Relaxed structures: P-4m2 Ga2AsP(100) [zincblende (110)] on P42/mnm MnF2(110)

3 cells of Ga2AsP(100) on 3 of MnF2(110), with [011] along [1-10]; the film is strained by +2.8% and +0.5% in the plane and −0.6% along its normal. The learned potential PET-MAD placed the film on the substrate, for up to three pairs of terminations. DFT then relaxed up to 6 Å on each side of the interface, with the rest of the substrate held and the rest of the film rigid, and the same atoms of each slab alone.

The interface (18 As, 72 F, 36 Ga, 36 Mn and 18 P atoms), relaxed in r2SCAN+rVV10:
180
Lattice="0 6.8383 0 -9.869 0 0 0 0 56" pbc="T T F"
F -6.579 0 6.589
F -3.29 0 6.589
F 0 0 6.589
Mn -8.224 0 7.93
Mn -4.935 0 7.93
Mn -1.645 0 7.93
F -8.224 2.078 7.93
F -4.935 2.078 7.93
F -1.645 2.078 7.93
Mn -6.579 3.419 7.93
Mn -3.29 3.419 7.93
Mn 0 3.419 7.93
F -8.224 4.76 7.93
F -4.935 4.76 7.93
F -1.645 4.76 7.93
F -6.579 0 9.27
F -3.29 0 9.27
F 0 0 9.27
F -6.579 3.419 10.008
F -3.29 3.419 10.008
F 0 3.419 10.008
Mn -6.579 0 11.349
Mn -3.29 0 11.349
Mn 0 0 11.349
F -8.224 1.341 11.349
F -4.935 1.341 11.349
F -1.645 1.341 11.349
Mn -8.224 3.419 11.349
Mn -4.935 3.419 11.349
Mn -1.645 3.419 11.349
F -8.224 5.498 11.349
F -4.935 5.498 11.349
F -1.645 5.498 11.349
F -6.579 3.419 12.689
F -3.29 3.419 12.689
F 0 3.419 12.689
F -6.579 0 13.427
F -3.29 0 13.427
F 0 0 13.427
Mn -8.224 0 14.768
Mn -4.935 0 14.768
Mn -1.645 0 14.768
F -8.224 2.078 14.768
F -4.935 2.078 14.768
F -1.645 2.078 14.768
Mn -6.579 3.419 14.768
Mn -3.29 3.419 14.768
Mn 0 3.419 14.768
F -8.224 4.76 14.768
F -4.935 4.76 14.768
F -1.645 4.76 14.768
F -6.579 0 16.109
F -3.29 0 16.109
F 0 0 16.109
F -6.579 3.419 16.846
F -3.29 3.419 16.846
F 0 3.419 16.846
Mn -6.579 0 18.187
Mn -3.29 0 18.187
Mn 0 0 18.187
F -8.224 1.341 18.187
F -4.935 1.341 18.187
F -1.645 1.341 18.187
Mn -8.224 3.419 18.187
Mn -4.935 3.419 18.187
Mn -1.645 3.419 18.187
F -8.224 5.498 18.187
F -4.935 5.498 18.187
F -1.645 5.498 18.187
F -6.579 3.419 19.528
F -3.29 3.419 19.528
F 0 3.419 19.528
F -6.579 0 20.265
F -3.29 0 20.265
F 0 0 20.265
Mn -8.239 0.009 21.635
Mn -4.924 0.004 21.617
F -4.944 2.088 21.58
F -1.617 2.073 21.584
Mn -6.555 3.442 21.594
Mn -3.277 3.391 21.604
Mn -0.009 3.444 21.573
F -8.211 4.756 21.611
F -4.897 4.757 21.623
F -1.669 4.76 21.571
F -8.215 2.104 21.709
Mn -1.642 6.832 21.656
F -6.578 6.782 22.933
F -3.293 0.091 22.963
F 0 6.75 22.988
F -0.074 3.514 23.644
F -3.218 3.372 23.701
F -6.487 3.507 23.703
F -8.272 1.246 24.776
F -4.984 1.489 24.771
Mn -8.223 3.307 24.758
F -1.742 5.536 24.823
F -1.563 1.351 24.937
F -8.221 5.371 24.938
F -4.872 5.559 24.892
Mn -4.818 3.513 25.026
Mn -6.596 6.801 25.013
Mn -3.314 0.196 25.072
Mn -1.626 3.448 25.06
Mn -0.015 6.707 25.139
F -9.749 2.833 26.206
F -3.2 3.969 26.416
F -6.558 3.575 26.481
Ga -6.172 0.481 27.517
P -3.7 0.613 27.619
P -0.35 5.525 27.67
P -7.017 2.796 28.025
Ga -9.352 3.375 28.044
Ga -2.711 5.358 27.954
Ga -2.929 1.705 29.58
As -0.455 1.902 29.69
As -3.696 4.037 29.703
Ga -6.146 4.173 29.745
Ga -9.452 6.452 29.699
As -7 6.453 29.673
P -3.696 0.69 31.605
Ga -6.111 0.753 31.618
P -6.996 2.989 31.629
Ga -9.422 3.068 31.639
Ga -2.828 5.296 31.623
P -0.414 5.303 31.619
Ga -2.886 1.82 33.565
As -0.413 1.853 33.566
Ga -6.176 4.1 33.565
As -3.703 4.133 33.566
Ga -9.465 6.379 33.565
As -6.992 6.412 33.566
P -3.705 0.716 35.51
Ga -6.128 0.764 35.511
Ga -9.417 3.043 35.511
P -6.995 2.996 35.51
Ga -2.838 5.323 35.511
P -0.415 5.275 35.51
Ga -2.886 1.82 37.455
As -0.413 1.853 37.456
Ga -6.176 4.1 37.455
As -3.703 4.133 37.456
Ga -9.465 6.379 37.455
As -6.992 6.412 37.456
P -3.705 0.716 39.4
Ga -6.128 0.764 39.401
Ga -9.417 3.043 39.401
P -6.995 2.996 39.4
Ga -2.838 5.323 39.401
P -0.415 5.275 39.4
Ga -2.886 1.82 41.344
As -0.413 1.853 41.346
Ga -6.176 4.1 41.344
As -3.703 4.133 41.346
Ga -9.465 6.379 41.344
As -6.992 6.412 41.346
P -3.705 0.716 43.289
Ga -6.128 0.764 43.291
Ga -9.417 3.043 43.291
P -6.995 2.996 43.289
Ga -2.838 5.323 43.291
P -0.415 5.275 43.289
Ga -2.879 1.846 45.209
Ga -6.169 4.125 45.209
Ga -9.458 6.404 45.209
As -0.398 1.886 45.26
As -3.687 4.166 45.26
As -6.977 6.445 45.26
P -3.703 0.72 47.154
P -6.993 2.999 47.154
P -0.414 5.279 47.154
Ga -6.125 0.765 47.28
Ga -9.415 3.045 47.28
Ga -2.836 5.324 47.28
Ga -2.645 2.173 48.657
Ga -5.935 4.453 48.657
Ga -9.224 6.732 48.657
As -0.327 1.995 49.374
As -3.617 4.274 49.374
As -6.907 6.554 49.374

The strained slab of P-4m2 Ga2AsP(100) [zincblende (110)] alone (18 As, 36 Ga and 18 P atoms), relaxed in r2SCAN+rVV10:
72
Lattice="0 6.8383 0 -9.869 0 0 0 0 35.84" pbc="T T F"
P -3.583 0.859 7.043
P -6.873 3.139 7.043
P -0.293 5.418 7.043
Ga -5.87 1.082 7.572
Ga -9.16 3.361 7.571
Ga -2.581 5.641 7.572
Ga -2.862 1.832 9.078
As -0.394 1.858 9.102
Ga -6.151 4.112 9.078
As -3.683 4.138 9.102
Ga -9.441 6.391 9.078
As -6.973 6.417 9.102
P -3.659 0.743 11.054
Ga -6.082 0.782 11.06
P -6.949 3.023 11.054
Ga -9.371 3.062 11.06
Ga -2.792 5.341 11.06
P -0.369 5.302 11.054
Ga -2.853 1.842 12.999
As -0.38 1.875 13
Ga -6.142 4.121 12.999
As -3.669 4.154 13
Ga -9.432 6.401 12.999
As -6.959 6.434 13
P -3.672 0.738 14.944
Ga -6.094 0.785 14.945
P -6.962 3.017 14.944
Ga -9.384 3.065 14.945
Ga -2.805 5.344 14.945
P -0.382 5.297 14.944
Ga -2.853 1.842 16.888
As -0.38 1.875 16.89
Ga -6.142 4.121 16.888
As -3.669 4.154 16.89
Ga -9.432 6.401 16.888
As -6.959 6.434 16.89
P -3.672 0.738 18.833
Ga -6.094 0.785 18.835
P -6.962 3.017 18.833
Ga -9.384 3.065 18.835
Ga -2.805 5.344 18.835
P -0.382 5.297 18.833
Ga -2.853 1.842 20.778
As -0.38 1.875 20.779
Ga -6.142 4.121 20.778
As -3.669 4.154 20.779
Ga -9.432 6.401 20.778
As -6.959 6.434 20.779
P -3.672 0.738 22.723
Ga -6.094 0.785 22.724
P -6.962 3.017 22.723
Ga -9.384 3.065 22.724
Ga -2.805 5.344 22.724
P -0.382 5.297 22.723
Ga -2.846 1.867 24.642
Ga -6.135 4.147 24.642
Ga -9.425 6.426 24.642
As -0.364 1.908 24.694
As -3.654 4.188 24.694
As -6.944 6.467 24.694
P -3.67 0.741 26.587
P -6.959 3.021 26.587
P -0.38 5.3 26.587
Ga -6.092 0.787 26.714
Ga -9.382 3.067 26.714
Ga -2.802 5.346 26.714
Ga -2.612 2.195 28.091
Ga -5.901 4.475 28.091
Ga -9.191 6.754 28.091
As -0.294 2.017 28.808
As -3.583 4.296 28.808
As -6.873 6.576 28.808

The interface (18 As, 72 F, 36 Ga, 36 Mn and 18 P atoms), relaxed in r2SCAN+rVV10:
180
Lattice="0 6.8383 0 -9.869 0 0 0 0 56" pbc="T T F"
F -6.579 0 6.623
F -3.29 0 6.623
F 0 0 6.623
Mn -8.224 0 7.963
Mn -4.935 0 7.963
Mn -1.645 0 7.963
F -8.224 2.078 7.963
F -4.935 2.078 7.963
F -1.645 2.078 7.963
Mn -6.579 3.419 7.963
Mn -3.29 3.419 7.963
Mn 0 3.419 7.963
F -8.224 4.76 7.963
F -4.935 4.76 7.963
F -1.645 4.76 7.963
F -6.579 0 9.304
F -3.29 0 9.304
F 0 0 9.304
F -6.579 3.419 10.042
F -3.29 3.419 10.042
F 0 3.419 10.042
Mn -6.579 0 11.383
Mn -3.29 0 11.383
Mn 0 0 11.383
F -8.224 1.341 11.383
F -4.935 1.341 11.383
F -1.645 1.341 11.383
Mn -8.224 3.419 11.383
Mn -4.935 3.419 11.383
Mn -1.645 3.419 11.383
F -8.224 5.498 11.383
F -4.935 5.498 11.383
F -1.645 5.498 11.383
F -6.579 3.419 12.723
F -3.29 3.419 12.723
F 0 3.419 12.723
F -6.579 0 13.461
F -3.29 0 13.461
F 0 0 13.461
Mn -8.224 0 14.802
Mn -4.935 0 14.802
Mn -1.645 0 14.802
F -8.224 2.078 14.802
F -4.935 2.078 14.802
F -1.645 2.078 14.802
Mn -6.579 3.419 14.802
Mn -3.29 3.419 14.802
Mn 0 3.419 14.802
F -8.224 4.76 14.802
F -4.935 4.76 14.802
F -1.645 4.76 14.802
F -6.579 0 16.143
F -3.29 0 16.143
F 0 0 16.143
F -6.579 3.419 16.88
F -3.29 3.419 16.88
F 0 3.419 16.88
Mn -6.579 0 18.221
Mn -3.29 0 18.221
Mn 0 0 18.221
F -8.224 1.341 18.221
F -4.935 1.341 18.221
F -1.645 1.341 18.221
Mn -8.224 3.419 18.221
Mn -4.935 3.419 18.221
Mn -1.645 3.419 18.221
F -8.224 5.498 18.221
F -4.935 5.498 18.221
F -1.645 5.498 18.221
F -6.579 3.419 19.562
F -3.29 3.419 19.562
F 0 3.419 19.562
F -6.579 0 20.299
F -3.29 0 20.299
F 0 0 20.299
Mn -8.231 0.021 21.638
F -8.225 2.102 21.608
F -4.902 2.103 21.648
Mn -6.568 3.409 21.647
Mn -9.859 3.458 21.61
F -1.65 4.788 21.605
Mn -4.926 0.018 21.661
Mn -1.649 0.029 21.657
F -1.649 2.109 21.669
Mn -3.282 3.459 21.651
F -8.179 4.778 21.658
F -4.944 4.776 21.666
F -3.277 0.017 23.009
F -6.591 0.149 22.954
F -0.005 6.823 22.986
F -9.844 3.51 23.649
F -6.539 3.398 23.768
F -3.249 3.547 23.768
F -5.025 5.599 24.821
F -4.884 1.419 24.878
F -8.359 1.497 24.872
F -8.17 5.679 24.923
Mn -6.599 0.25 25.022
F -1.589 1.321 24.982
Mn -1.561 3.43 25.016
Mn -8.183 3.582 25.028
F -1.646 5.55 24.991
Mn -9.865 0.012 25.073
Mn -4.895 3.522 25.084
Mn -3.311 6.838 25.111
F -9.791 3.869 26.199
F -3.296 2.72 26.335
F -6.49 3.993 26.5
As -6.993 0.616 27.634
As -3.662 5.489 27.674
Ga -9.453 0.431 27.773
Ga -6.079 5.247 28.046
Ga -2.904 3.246 28.174
As -0.57 2.614 28.311
Ga -6.232 1.751 29.691
Ga -2.88 6.466 29.742
P -3.83 1.83 29.811
P -7.016 4.012 29.806
Ga -9.4 4.159 29.816
P -0.471 6.328 29.771
Ga -9.526 0.61 31.709
As -7.06 0.632 31.699
Ga -2.962 2.932 31.739
As -0.477 2.924 31.723
Ga -6.218 5.168 31.732
As -3.75 5.253 31.695
Ga -6.182 1.839 33.661
P -3.759 1.791 33.659
Ga -9.471 4.118 33.661
P -7.049 4.07 33.659
P -0.47 6.35 33.659
Ga -2.892 6.397 33.661
Ga -9.52 0.616 35.604
As -7.046 0.649 35.606
Ga -2.94 2.895 35.604
As -0.467 2.928 35.606
Ga -6.23 5.174 35.604
As -3.757 5.208 35.606
P -3.759 1.791 37.549
P -7.049 4.07 37.549
P -0.47 6.35 37.549
Ga -6.182 1.839 37.55
Ga -9.471 4.118 37.55
Ga -2.892 6.397 37.55
Ga -9.52 0.616 39.494
As -7.046 0.649 39.495
Ga -2.94 2.895 39.494
As -0.467 2.928 39.495
Ga -6.23 5.174 39.494
As -3.757 5.208 39.495
Ga -6.182 1.839 41.44
P -3.759 1.791 41.439
Ga -9.471 4.118 41.44
P -7.049 4.07 41.439
P -0.47 6.35 41.439
Ga -2.892 6.397 41.44
Ga -9.52 0.616 43.384
As -7.046 0.649 43.385
Ga -2.94 2.895 43.384
As -0.467 2.928 43.385
Ga -6.23 5.174 43.384
As -3.757 5.208 43.385
Ga -6.168 1.836 45.322
P -3.743 1.799 45.328
Ga -9.458 4.116 45.322
P -7.032 4.079 45.328
Ga -2.878 6.395 45.322
P -0.453 6.358 45.328
Ga -9.525 0.619 47.312
As -7.054 0.641 47.284
Ga -2.945 2.898 47.312
As -0.474 2.921 47.284
Ga -6.235 5.178 47.312
As -3.764 5.2 47.284
Ga -5.954 2.133 48.824
Ga -9.243 4.413 48.824
Ga -2.664 6.692 48.824
P -3.664 1.917 49.351
P -6.954 4.196 49.351
P -0.374 6.475 49.351

The strained slab of P-4m2 Ga2AsP(100) [zincblende (110)] alone (18 As, 36 Ga and 18 P atoms), relaxed in r2SCAN+rVV10:
72
Lattice="0 6.8383 0 -9.869 0 0 0 0 35.84" pbc="T T F"
As -6.857 0.958 7.033
As -0.277 3.238 7.032
As -3.567 5.518 7.032
Ga -9.174 1.137 7.75
Ga -2.595 3.417 7.75
Ga -5.885 5.696 7.749
Ga -6.075 2.009 9.127
Ga -9.365 4.288 9.127
Ga -2.785 6.568 9.127
P -3.654 1.963 9.254
P -6.943 4.243 9.254
P -0.364 6.522 9.254
As -6.926 0.849 11.147
As -0.346 3.129 11.147
As -3.636 5.408 11.147
Ga -9.407 0.809 11.198
Ga -2.828 3.088 11.198
Ga -6.117 5.367 11.198
Ga -6.077 2.007 13.118
P -3.655 1.959 13.117
P -6.944 4.239 13.117
Ga -9.367 4.287 13.118
P -0.365 6.518 13.117
Ga -2.787 6.566 13.118
Ga -9.415 0.784 15.061
As -6.942 0.817 15.063
Ga -2.836 3.064 15.061
As -0.362 3.097 15.063
Ga -6.125 5.343 15.061
As -3.652 5.376 15.063
Ga -6.077 2.007 17.008
P -3.655 1.959 17.006
P -6.944 4.239 17.006
Ga -9.367 4.287 17.008
P -0.365 6.518 17.006
Ga -2.787 6.566 17.008
Ga -9.415 0.784 18.951
As -6.942 0.817 18.953
Ga -2.836 3.064 18.951
As -0.362 3.097 18.953
Ga -6.125 5.343 18.951
As -3.652 5.376 18.953
Ga -6.077 2.007 20.897
P -3.655 1.959 20.896
P -6.944 4.239 20.896
Ga -9.367 4.287 20.897
P -0.365 6.518 20.896
Ga -2.787 6.566 20.897
Ga -9.415 0.784 22.841
As -6.942 0.817 22.842
Ga -2.836 3.064 22.841
As -0.362 3.097 22.842
Ga -6.125 5.343 22.841
As -3.652 5.376 22.842
Ga -6.063 2.005 24.779
P -3.638 1.968 24.785
P -6.928 4.247 24.785
Ga -9.353 4.284 24.779
P -0.349 6.526 24.785
Ga -2.774 6.564 24.779
As -6.949 0.81 26.741
As -0.37 3.089 26.741
As -3.659 5.369 26.741
Ga -9.42 0.787 26.77
Ga -2.841 3.067 26.77
Ga -6.13 5.346 26.77
Ga -2.559 0.022 28.282
Ga -5.849 2.302 28.282
Ga -9.138 4.581 28.282
P -3.559 2.085 28.808
P -6.849 4.364 28.808
P -0.27 6.644 28.808
